Relaxed crystal structures

FeNiAs4 (P2/m), relaxed in r2SCAN:
{"group": "P2/m", "cell": {"a": 5.066, "b": 3.164, "c": 5.89, "beta": 90.2}, "sites": [["Fe", "1a", 0, 0, 0], ["Ni", "1h", 0.5, 0.5, 0.5], ["As", "2m", 0.1844, 0, 0.3632], ["As", "2n", 0.3109, 0.5, 0.8691]]}

Mn3FeGeAs (Pmm2), relaxed in r2SCAN:
{"group": "Pmm2", "cell": {"a": 3.651, "b": 3.749, "c": 6.488}, "sites": [["Fe", "1a", 0, 0, 0], ["Mn", "1d", 0.5, 0.5, 0.0029], ["Mn", "1b", 0, 0.5, 0.3446], ["Mn", "1c", 0.5, 0, 0.66], ["Ge", "1b", 0, 0.5, 0.7359], ["As", "1c", 0.5, 0, 0.2734]]}

Mn3FeGeAs (P4mm), relaxed in r2SCAN:
{"group": "P4mm", "cell": {"a": 3.66, "c": 6.305}, "sites": [["Mn", "2c", 0.5, 0, 0], ["Fe", "1a", 0, 0, 0.3282], ["Mn", "1b", 0.5, 0.5, 0.6542], ["Ge", "1a", 0, 0, 0.7258], ["As", "1b", 0.5, 0.5, 0.265]]}

Mn3FeSnSb (Pmm2), relaxed in r2SCAN:
{"group": "Pmm2", "cell": {"a": 4.006, "b": 3.992, "c": 6.692}, "sites": [["Fe", "1a", 0, 0, 0], ["Mn", "1d", 0.5, 0.5, -0.0013], ["Mn", "1b", 0, 0.5, 0.2995], ["Mn", "1c", 0.5, 0, 0.7016], ["Sn", "1b", 0, 0.5, 0.711], ["Sb", "1c", 0.5, 0, 0.2853]]}

Mn3FeSiAs (Pmm2), relaxed in r2SCAN:
{"group": "Pmm2", "cell": {"a": 3.616, "b": 3.681, "c": 6.395}, "sites": [["Fe", "1a", 0, 0, 0], ["Mn", "1d", 0.5, 0.5, 0.0036], ["Mn", "1b", 0, 0.5, 0.3607], ["Mn", "1c", 0.5, 0, 0.668], ["Si", "1b", 0, 0.5, 0.7486], ["As", "1c", 0.5, 0, 0.2791]]}

Mn3FeGeSb (Pmm2), relaxed in r2SCAN:
{"group": "Pmm2", "cell": {"a": 3.781, "b": 3.914, "c": 6.661}, "sites": [["Fe", "1a", 0, 0, 0], ["Mn", "1d", 0.5, 0.5, 0.0026], ["Mn", "1b", 0, 0.5, 0.3594], ["Mn", "1c", 0.5, 0, 0.6948], ["Ge", "1b", 0, 0.5, 0.7462], ["Sb", "1c", 0.5, 0, 0.2909]]}

MoMn2FeAs2 (P-4m2), relaxed in r2SCAN:
{"group": "P-4m2", "cell": {"a": 3.758, "c": 6.475}, "sites": [["Fe", "1a", 0, 0, 0], ["Mo", "1b", 0.5, 0.5, 0], ["Mn", "2g", 0, 0.5, 0.333], ["As", "2g", 0, 0.5, 0.7233]]}

Mn2FeRuGe2 (P-4m2), relaxed in r2SCAN:
{"group": "P-4m2", "cell": {"a": 3.765, "c": 6.324}, "sites": [["Fe", "1a", 0, 0, 0], ["Ru", "1b", 0.5, 0.5, 0], ["Mn", "2g", 0, 0.5, 0.3312], ["Ge", "2g", 0, 0.5, 0.7351]]}

Mn3FeSnAs (Pmm2), relaxed in r2SCAN:
{"group": "Pmm2", "cell": {"a": 3.783, "b": 3.881, "c": 6.71}, "sites": [["Fe", "1a", 0, 0, 0], ["Mn", "1d", 0.5, 0.5, 0.0055], ["Mn", "1b", 0, 0.5, 0.3135], ["Mn", "1c", 0.5, 0, 0.6452], ["Sn", "1b", 0, 0.5, 0.7183], ["As", "1c", 0.5, 0, 0.2629]]}
